Relaxed structures: Pa-3 RuTe2(100) on P42/mnm TiO2(100)

2 cells of RuTe2(100) on 6 of TiO2(100), with [01-1] along [001]; the film is strained by +1.1% and −2.2% in the plane and +0.5% along its normal. The learned potential PET-MAD placed the film on the substrate, for up to three pairs of terminations. DFT then relaxed up to 6 Å on each side of the interface, with the rest of the substrate held and the rest of the film rigid, and the same atoms of each slab alone.

The interface (96 O, 28 Ru, 56 Te and 48 Ti atoms), relaxed in r2SCAN+rVV10:
228
Lattice="8.8722 0 0 0 9.175 0 0 0 53.76" pbc="T T F"
O 2.956 1.715 6.614
O 5.913 1.715 6.614
O 8.87 1.715 6.614
O 2.956 6.302 6.614
O 5.913 6.302 6.614
O 8.87 6.302 6.614
Ti 1.475 2.211 7.589
Ti 4.433 2.211 7.589
Ti 7.39 2.211 7.589
Ti 1.475 6.798 7.589
Ti 4.433 6.798 7.589
Ti 7.39 6.798 7.589
O 0.003 3.413 8.371
O 2.96 3.413 8.371
O 5.918 3.413 8.371
O 0.003 8 8.371
O 2.96 8 8.371
O 5.918 8 8.371
O 1.48 1.005 8.958
O 4.437 1.005 8.958
O 7.394 1.005 8.958
O 1.48 5.592 8.958
O 4.437 5.592 8.958
O 7.394 5.592 8.958
Ti 2.948 4.555 9.831
Ti 5.905 4.555 9.831
Ti 8.863 4.555 9.831
Ti 2.948 9.142 9.831
Ti 5.905 9.142 9.831
Ti 8.863 9.142 9.831
O 1.478 3.74 10.726
O 4.436 3.74 10.726
O 7.393 3.74 10.726
O 1.478 8.327 10.726
O 4.436 8.327 10.726
O 7.393 8.327 10.726
O 0.001 1.45 11.24
O 2.958 1.45 11.24
O 5.915 1.45 11.24
O 0.001 6.037 11.24
O 2.958 6.037 11.24
O 5.915 6.037 11.24
Ti 1.479 2.294 12.145
Ti 4.436 2.294 12.145
Ti 7.394 2.294 12.145
Ti 1.479 6.881 12.145
Ti 4.436 6.881 12.145
Ti 7.394 6.881 12.145
O 0 3.192 13.043
O 2.957 3.192 13.043
O 5.915 3.192 13.043
O 0 7.779 13.043
O 2.957 7.779 13.043
O 5.915 7.779 13.043
O 1.479 0.898 13.54
O 4.436 0.898 13.54
O 7.394 0.898 13.54
O 1.479 5.485 13.54
O 4.436 5.485 13.54
O 7.394 5.485 13.54
Ti 0 0 14.438
Ti 2.957 0 14.438
Ti 5.915 0 14.438
Ti 0 4.588 14.438
Ti 2.957 4.588 14.438
Ti 5.915 4.588 14.438
O 1.479 3.689 15.336
O 4.436 3.689 15.336
O 7.394 3.689 15.336
O 1.479 8.277 15.336
O 4.436 8.277 15.336
O 7.394 8.277 15.336
O 0 1.396 15.834
O 2.957 1.396 15.834
O 5.915 1.396 15.834
O 0 5.983 15.834
O 2.957 5.983 15.834
O 5.915 5.983 15.834
Ti 1.479 2.294 16.732
Ti 4.436 2.294 16.732
Ti 7.394 2.294 16.732
Ti 1.479 6.881 16.732
Ti 4.436 6.881 16.732
Ti 7.394 6.881 16.732
O 0 3.192 17.63
O 2.957 3.192 17.63
O 5.915 3.192 17.63
O 0 7.779 17.63
O 2.957 7.779 17.63
O 5.915 7.779 17.63
O 1.479 0.898 18.128
O 4.436 0.898 18.128
O 7.394 0.898 18.128
O 1.479 5.485 18.128
O 4.436 5.485 18.128
O 7.394 5.485 18.128
Ti 0 0 19.026
Ti 2.957 0 19.026
Ti 5.915 0 19.026
Ti 0 4.588 19.026
Ti 2.957 4.588 19.026
Ti 5.915 4.588 19.026
O 1.473 3.718 19.922
O 4.438 3.719 19.916
O 7.403 3.728 19.924
O 1.473 8.308 19.916
O 4.445 8.298 19.911
O 7.395 8.308 19.927
O 0.003 1.442 20.45
O 5.929 1.433 20.443
O 2.955 5.997 20.442
O 8.867 6.021 20.448
O 2.953 1.411 20.455
O 5.933 6 20.453
Ti 1.459 2.266 21.34
Ti 4.452 2.26 21.311
Ti 4.446 6.84 21.285
Ti 1.466 6.868 21.342
Ti 7.398 2.314 21.367
Ti 7.419 6.865 21.37
O 2.981 7.888 22.114
O 2.929 3.301 22.152
O 5.927 3.31 22.182
O 5.934 7.871 22.192
O 8.861 7.884 22.223
O 0.018 3.303 22.272
O 1.49 1.08 22.83
O 4.477 1.089 22.765
O 7.439 1.077 22.769
O 1.44 5.669 22.769
O 4.414 5.699 22.795
O 7.395 5.655 22.842
Ti 2.929 4.549 23.469
Ti 2.996 9.046 23.528
Ti 5.905 9.108 23.543
Ti 5.902 4.545 23.596
Ti 0.022 9.161 23.623
Ti 8.852 4.525 23.707
O 4.359 3.818 24.344
O 1.59 8.31 24.407
O 4.466 8.461 24.476
O 7.365 3.865 24.605
O 7.361 8.678 24.624
O 1.531 4.098 24.693
Te 4.236 2.222 26.195
Te 8.663 6.772 26.238
Te 0.859 1.157 26.279
Te 5.488 5.755 26.29
Ru 1.963 3.365 27.033
Ru 6.389 3.41 27.109
Ru 6.47 7.944 27.142
Ru 1.899 7.994 27.066
Te 3.053 5.703 27.712
Te 7.466 1.119 27.832
Te 8.636 4.521 27.848
Te 4.191 9.121 27.811
Te 2.007 2.287 29.376
Te 5.298 3.427 29.398
Te 6.436 6.868 29.425
Te 0.873 8.012 29.398
Ru 4.221 1.137 30.221
Ru 8.665 1.143 30.213
Ru 4.222 5.725 30.186
Ru 8.662 5.722 30.223
Te 7.576 3.427 31.045
Te 2.015 4.58 31.033
Te 3.144 8.015 31.035
Te 6.447 0.003 31.053
Te 0.921 1.138 32.613
Te 4.227 2.288 32.604
Te 5.357 5.726 32.613
Te 8.663 6.876 32.604
Ru 2.009 3.434 33.431
Ru 6.441 3.436 33.434
Ru 2.005 8.023 33.434
Ru 6.446 8.022 33.431
Te 7.532 1.145 34.253
Te 8.657 4.583 34.26
Te 3.096 5.733 34.253
Te 4.221 9.171 34.26
Te 2.007 2.288 35.829
Te 5.313 3.439 35.837
Te 6.444 6.875 35.829
Te 0.877 8.026 35.837
Ru 4.227 1.143 36.657
Ru 8.668 1.143 36.655
Ru 4.232 5.73 36.655
Ru 8.663 5.73 36.657
Te 7.574 3.432 37.476
Te 2.016 4.581 37.482
Te 3.138 8.02 37.476
Te 6.452 9.168 37.482
Te 0.921 1.138 39.06
Te 4.227 2.288 39.05
Te 5.357 5.726 39.06
Te 8.663 6.876 39.05
Ru 2.009 3.434 39.878
Ru 6.441 3.436 39.88
Ru 2.005 8.023 39.88
Ru 6.446 8.022 39.878
Te 7.532 1.145 40.699
Te 8.657 4.583 40.706
Te 3.096 5.733 40.699
Te 4.221 9.171 40.706
Te 2.007 2.288 42.276
Te 5.313 3.439 42.283
Te 6.444 6.875 42.276
Te 0.877 8.026 42.283
Ru 4.231 1.139 43.102
Ru 8.664 1.149 43.099
Ru 4.228 5.736 43.099
Ru 8.667 5.726 43.102
Te 6.456 0.032 43.897
Te 7.613 3.439 43.894
Te 2.019 4.619 43.897
Te 3.177 8.027 43.894
Te 0.949 1.165 45.571
Te 4.249 2.312 45.57
Te 5.385 5.752 45.571
Te 8.685 6.899 45.57
Ru 6.536 3.438 46.164
Ru 2.008 3.537 46.165
Ru 2.1 8.025 46.164
Ru 6.444 8.124 46.165
Te 7.49 1.152 47.131
Te 3.054 5.739 47.131
Te 8.656 4.54 47.169
Te 4.22 9.128 47.169

The strained slab of Pa-3 RuTe2(100) alone (28 Ru and 56 Te atoms), relaxed in r2SCAN+rVV10:
84
Lattice="8.8722 0 0 0 9.175 0 0 0 34.56" pbc="T T F"
Te 1.085 1.29 6.827
Te 4.346 2.497 6.796
Te 5.521 5.877 6.827
Te 8.782 7.084 6.796
Ru 2.101 3.501 7.764
Ru 6.48 3.574 7.765
Ru 6.537 8.089 7.764
Ru 2.044 8.162 7.766
Te 4.307 0.117 8.401
Te 7.609 1.266 8.392
Te 8.743 4.705 8.401
Te 3.173 5.854 8.393
Te 2.087 2.408 10.028
Te 5.392 3.569 10.032
Te 6.522 6.995 10.028
Te 0.956 8.156 10.032
Ru 4.32 1.281 10.829
Ru 8.756 1.275 10.832
Ru 4.319 5.862 10.833
Ru 8.755 5.869 10.829
Te 6.539 0.134 11.666
Te 7.675 3.565 11.659
Te 2.102 4.721 11.666
Te 3.239 8.153 11.659
Te 1.016 1.273 13.238
Te 4.321 2.423 13.229
Te 5.452 5.861 13.238
Te 8.757 7.011 13.229
Ru 2.104 3.569 14.056
Ru 6.535 3.57 14.059
Ru 2.099 8.158 14.059
Ru 6.54 8.156 14.056
Te 4.315 0.131 14.884
Te 7.627 1.28 14.878
Te 8.752 4.718 14.884
Te 3.191 5.868 14.878
Te 2.102 2.423 16.454
Te 5.408 3.574 16.462
Te 6.538 7.01 16.454
Te 0.972 8.161 16.462
Ru 4.321 1.277 17.281
Ru 8.762 1.277 17.279
Ru 4.326 5.865 17.279
Ru 8.758 5.865 17.281
Te 6.546 0.128 18.106
Te 7.668 3.567 18.101
Te 2.11 4.716 18.106
Te 3.232 8.155 18.101
Te 1.016 1.273 19.684
Te 4.321 2.423 19.675
Te 5.452 5.861 19.684
Te 8.757 7.011 19.675
Ru 2.104 3.569 20.502
Ru 6.535 3.57 20.505
Ru 2.099 8.158 20.505
Ru 6.54 8.156 20.502
Te 4.315 0.131 21.33
Te 7.627 1.28 21.324
Te 8.752 4.718 21.33
Te 3.191 5.868 21.324
Te 2.102 2.423 22.9
Te 5.408 3.574 22.908
Te 6.538 7.01 22.9
Te 0.972 8.161 22.908
Ru 4.325 1.274 23.727
Ru 8.758 1.283 23.723
Ru 4.322 5.871 23.723
Ru 8.761 5.861 23.727
Te 6.55 0.166 24.522
Te 7.707 3.574 24.519
Te 2.114 4.754 24.522
Te 3.271 8.162 24.519
Te 1.043 1.3 26.196
Te 4.344 2.447 26.194
Te 5.479 5.887 26.196
Te 8.78 7.034 26.194
Ru 6.631 3.573 26.788
Ru 2.102 3.672 26.79
Ru 2.195 8.16 26.788
Ru 6.538 8.259 26.79
Te 4.315 0.088 27.794
Te 7.585 1.287 27.756
Te 8.751 4.675 27.794
Te 3.148 5.874 27.756
